Relaxed surfaces of MgTe (F-43m)

Miller indices refer to the conventional cell with roughly a = 6.4 Å. A slab's termination, or an adsorbate's site, needn't be the most stable one. Unless it was free, the lattice is the bulk crystal's, which may come from another functional.

A (110) slab (7 Mg and 7 Te atoms), relaxed in r2SCAN+rVV10:
14
Lattice="4.5547 0 0 0 6.4413 0 0 0 27.9842" pbc="T T F"
Te 2.277 1.677 6.974
Mg 0 0.372 7.673
Mg 2.277 3.118 9.332
Te 0 4.737 9.469
Te 2.277 1.544 11.682
Mg 0 6.362 11.743
Mg 2.277 3.121 13.992
Te 0 4.734 13.992
Mg 0 6.362 16.241
Te 2.277 1.544 16.302
Te 0 4.737 18.515
Mg 2.277 3.118 18.652
Mg 0 0.372 20.312
Te 2.277 1.677 21.01

A (100) slab (10 Mg and 10 Te atoms), relaxed in r2SCAN+rVV10:
20
Lattice="6.4413 0 0 0 6.4413 0 0 0 30.4234" pbc="T T F"
Te 1.76 1.748 8.784
Te 4.682 4.693 8.784
Mg 0 0 9.692
Mg 3.221 0 10.315
Mg 0 3.221 10.289
Te 4.911 1.548 12
Te 1.53 4.893 12
Mg 3.221 3.221 13.493
Mg 0 0 13.719
Te 1.696 1.61 15.212
Te 4.745 4.831 15.212
Mg 0 3.221 16.705
Mg 3.221 0 16.931
Te 4.911 1.673 18.424
Te 1.53 4.769 18.424
Mg 0 0 20.135
Mg 3.221 3.221 20.108
Mg 0 3.221 20.731
Te 1.76 1.472 21.64
Te 4.682 4.969 21.64

A (331) slab (11 Mg and 11 Te atoms), relaxed in r2SCAN+rVV10 with the first 10 atoms held:
22
Lattice="4.5547 0 0 2.2774 9.9268 0 0 0 29.4669" pbc="T T F"
Te 2.277 2.612 11.593
Mg 4.555 1.045 11.963
Te 4.555 6.27 13.071
Mg 2.277 4.702 13.44
Te 0 0 14.549
Mg 4.555 8.359 14.918
Te 2.277 3.657 16.026
Mg 4.555 2.09 16.396
Te 4.555 7.314 17.504
Mg 2.277 5.747 17.874
Te 2.277 1.559 7.061
Mg 4.555 0.492 8.005
Te 4.555 5.221 8.494
Mg 2.277 3.717 8.817
Mg 4.555 7.183 10.31
Te 2.277 8.804 10.267
Te 4.555 0.958 18.995
Mg 4.555 9.331 19.41
Mg 4.555 3.333 20.191
Te 2.277 4.759 20.629
Mg 2.277 7.295 21.723
Te 4.555 8.664 22.135

A (211) slab (24 Mg and 24 Te atoms), relaxed in r2SCAN+rVV10 with the first 20 atoms held:
48
Lattice="9.1094 0 0 0 11.1567 0 0 0 30.098" pbc="T T F"
Te 0 4.649 12.419
Te 4.555 4.649 12.419
Mg 0 7.438 12.419
Mg 4.555 7.438 12.419
Te 2.277 0.93 13.734
Te 6.832 0.93 13.734
Mg 2.277 3.719 13.734
Mg 6.832 3.719 13.734
Mg 0 0 15.049
Mg 4.555 0 15.049
Te 0 8.368 15.049
Te 4.555 8.368 15.049
Te 2.277 4.649 16.364
Te 6.832 4.649 16.364
Mg 2.277 7.438 16.364
Mg 6.832 7.438 16.364
Te 0 0.93 17.679
Te 4.555 0.93 17.679
Mg 0 3.719 17.679
Mg 4.555 3.719 17.679
Te 0 8.178 7.068
Te 2.329 4.31 8.304
Te 6.781 4.31 8.304
Mg 1.853 6.879 8.591
Mg 7.256 6.879 8.591
Mg 0 9.568 9.338
Te 4.555 0.779 9.535
Mg 0 3.775 9.671
Mg 4.555 3.553 9.768
Te 0 0.982 9.972
Te 2.242 8.402 10.976
Te 6.867 8.402 10.976
Mg 2.433 0.191 11.082
Mg 6.677 0.191 11.082
Te 2.356 8.383 18.976
Te 6.753 8.383 18.976
Mg 2.265 0.046 19.092
Mg 6.844 0.046 19.092
Mg 0 7.365 19.847
Te 4.555 4.704 20.291
Te 0 4.652 20.38
Mg 4.555 7.542 20.61
Mg 2.346 3.309 21.082
Mg 6.764 3.309 21.082
Te 2.116 0.754 21.749
Te 6.993 0.754 21.749
Mg 4.555 10.744 22.336
Te 4.555 8.224 23.139
